Relaxed structures from a DFT study of atomic B adsorbed on Mo(110) precovered with 8.0 O per nm²

They can include metastable forms and reference structures, such as a clean host or a free molecule. Learned potentials proposed many of the starting structures, and made any amorphous part.

A slab (BMo64O9), relaxed in rev-vdW-DF2 with the first 32 atoms held:
74
Lattice="10.9074 0 0 -3.6358 10.2836 0 0 0 20" pbc="T T F"
Mo 0 0 6
Mo 2.727 0 6
Mo 5.454 0 6
Mo 8.181 0 6
Mo -0.909 2.571 6
Mo 1.818 2.571 6
Mo 4.545 2.571 6
Mo 7.272 2.571 6
Mo -1.818 5.142 6
Mo 0.909 5.142 6
Mo 3.636 5.142 6
Mo 6.363 5.142 6
Mo -2.727 7.713 6
Mo 0 7.713 6
Mo 2.727 7.713 6
Mo 5.454 7.713 6
Mo 0.909 1.285 8.226
Mo 3.636 1.285 8.226
Mo 6.363 1.285 8.226
Mo 9.089 1.285 8.226
Mo 0 3.856 8.226
Mo 2.727 3.856 8.226
Mo 5.454 3.856 8.226
Mo 8.181 3.856 8.226
Mo -0.909 6.427 8.226
Mo 1.818 6.427 8.226
Mo 4.545 6.427 8.226
Mo 7.272 6.427 8.226
Mo -1.818 8.998 8.226
Mo 0.909 8.998 8.226
Mo 3.636 8.998 8.226
Mo 6.363 8.998 8.226
Mo 0.909 5.142 10.408
Mo 3.641 5.138 10.418
Mo 6.362 5.142 10.411
Mo 9.084 5.146 10.417
Mo 0.008 0.011 10.458
Mo 2.727 0 10.465
Mo -0.874 2.599 10.465
Mo 1.841 2.581 10.508
Mo 4.575 2.586 10.465
Mo 7.291 2.581 10.504
Mo -0.023 7.703 10.508
Mo 2.692 7.685 10.464
Mo 5.434 7.703 10.504
Mo 8.15 7.697 10.464
Mo 1.811 10.273 10.458
Mo 8.18 0 10.561
Mo 1.041 1.208 12.72
Mo 6.445 1.242 12.679
Mo 3.826 1.321 12.684
Mo 9.448 1.554 12.718
Mo 2.672 3.864 12.685
Mo 5.402 3.892 12.677
Mo 8.103 3.944 12.685
Mo 0.017 3.958 12.669
Mo 1.801 6.326 12.669
Mo 4.622 6.34 12.685
Mo -0.854 6.42 12.684
Mo 7.324 6.391 12.677
Mo 3.277 8.73 12.719
Mo -2.008 8.962 12.684
Mo 6.281 9.042 12.678
Mo 0.779 9.076 12.72
B 8.181 -0.001 13.076
O 2.722 0.003 13.791
O 1.317 2.89 13.847
O 6.763 2.863 13.81
O 0.501 7.395 13.847
O 5.962 7.421 13.81
O 4.064 2.933 13.871
O 9.526 3.115 13.915
O 3.2 7.169 13.915
O -2.246 7.351 13.871

A slab (BMo64O9), relaxed in rev-vdW-DF2 with the first 32 atoms held:
74
Lattice="10.9074 0 0 -3.6358 10.2836 0 0 0 20" pbc="T T F"
Mo 0 0 6
Mo 2.727 0 6
Mo 5.454 0 6
Mo 8.181 0 6
Mo -0.909 2.571 6
Mo 1.818 2.571 6
Mo 4.545 2.571 6
Mo 7.272 2.571 6
Mo -1.818 5.142 6
Mo 0.909 5.142 6
Mo 3.636 5.142 6
Mo 6.363 5.142 6
Mo -2.727 7.713 6
Mo 0 7.713 6
Mo 2.727 7.713 6
Mo 5.454 7.713 6
Mo 0.909 1.285 8.226
Mo 3.636 1.285 8.226
Mo 6.363 1.285 8.226
Mo 9.089 1.285 8.226
Mo 0 3.856 8.226
Mo 2.727 3.856 8.226
Mo 5.454 3.856 8.226
Mo 8.181 3.856 8.226
Mo -0.909 6.427 8.226
Mo 1.818 6.427 8.226
Mo 4.545 6.427 8.226
Mo 7.272 6.427 8.226
Mo -1.818 8.998 8.226
Mo 0.909 8.998 8.226
Mo 3.636 8.998 8.226
Mo 6.363 8.998 8.226
Mo 10.878 0.021 10.448
Mo 4.563 2.57 10.441
Mo 3.61 5.147 10.41
Mo 6.337 5.147 10.428
Mo 9.081 5.152 10.434
Mo 2.72 7.695 10.449
Mo 1.819 10.273 10.449
Mo 2.723 0.013 10.485
Mo -0.897 2.622 10.475
Mo 1.823 2.585 10.489
Mo 7.284 2.58 10.499
Mo 0.914 5.139 10.45
Mo -0.015 7.706 10.483
Mo 5.423 7.712 10.495
Mo 8.147 7.734 10.486
Mo 8.165 0.019 10.555
Mo 5.353 3.901 12.563
Mo 3.678 1.22 12.685
Mo 0.931 1.274 12.672
Mo 6.344 1.296 12.689
Mo 9.391 1.654 12.748
Mo 2.742 3.787 12.679
Mo 8.058 4.021 12.693
Mo 1.792 6.337 12.7
Mo 4.601 6.335 12.693
Mo -0.922 6.481 12.665
Mo 7.306 6.48 12.668
Mo 0.816 8.959 12.668
Mo -2.013 9.105 12.734
Mo 6.225 9.117 12.674
Mo -0.077 4.118 12.789
Mo 3.288 8.728 12.752
B 8.126 0.081 13.03
O 2.254 2.164 13.845
O 6.665 2.956 13.788
O 5.938 7.475 13.793
O 1.439 4.716 13.935
O 3.232 7.164 13.946
O 0.463 7.341 13.863
O -2.269 7.439 13.869
O -0.475 9.924 13.863
O 9.458 3.199 13.977

A slab (Mo64O9), relaxed in rev-vdW-DF2 with the first 32 atoms held:
73
Lattice="10.9074 0 0 -3.6358 10.2836 0 0 0 20" pbc="T T F"
Mo 0 0 6
Mo 2.727 0 6
Mo 5.454 0 6
Mo 8.181 0 6
Mo -0.909 2.571 6
Mo 1.818 2.571 6
Mo 4.545 2.571 6
Mo 7.272 2.571 6
Mo -1.818 5.142 6
Mo 0.909 5.142 6
Mo 3.636 5.142 6
Mo 6.363 5.142 6
Mo -2.727 7.713 6
Mo 0 7.713 6
Mo 2.727 7.713 6
Mo 5.454 7.713 6
Mo 0.909 1.285 8.226
Mo 3.636 1.285 8.226
Mo 6.363 1.285 8.226
Mo 9.089 1.285 8.226
Mo 0 3.856 8.226
Mo 2.727 3.856 8.226
Mo 5.454 3.856 8.226
Mo 8.181 3.856 8.226
Mo -0.909 6.427 8.226
Mo 1.818 6.427 8.226
Mo 4.545 6.427 8.226
Mo 7.272 6.427 8.226
Mo -1.818 8.998 8.226
Mo 0.909 8.998 8.226
Mo 3.636 8.998 8.226
Mo 6.363 8.998 8.226
Mo 5.456 0.007 10.43
Mo 10.862 0.012 10.438
Mo 4.548 2.581 10.442
Mo 6.348 5.139 10.441
Mo 9.09 5.136 10.449
Mo 3.616 5.16 10.423
Mo 2.711 0.018 10.496
Mo 8.163 0.005 10.46
Mo 1.803 2.591 10.498
Mo 7.27 2.574 10.487
Mo 9.976 2.598 10.493
Mo 0.922 5.145 10.467
Mo 0.002 7.718 10.5
Mo 2.74 7.712 10.47
Mo 5.444 7.709 10.498
Mo 8.169 7.714 10.492
Mo 5.367 3.905 12.57
Mo 3.651 1.214 12.672
Mo 0.832 1.279 12.679
Mo 6.297 1.285 12.677
Mo 9.125 1.272 12.665
Mo 2.744 3.806 12.681
Mo 8.102 3.936 12.702
Mo -0.89 6.445 12.673
Mo 1.877 6.402 12.728
Mo 4.615 6.405 12.703
Mo 7.335 6.459 12.672
Mo 0.89 8.986 12.673
Mo 3.481 9.049 12.658
Mo -2.014 9.144 12.705
Mo 6.276 9.089 12.697
Mo -0.094 4.044 12.792
O 2.211 2.152 13.813
O 6.692 2.925 13.797
O 9.518 2.884 13.838
O -2.219 7.426 13.844
O 0.496 7.371 13.849
O 5.96 7.478 13.828
O 1.423 4.747 13.901
O 3.287 7.409 13.854
O -0.46 9.899 13.85
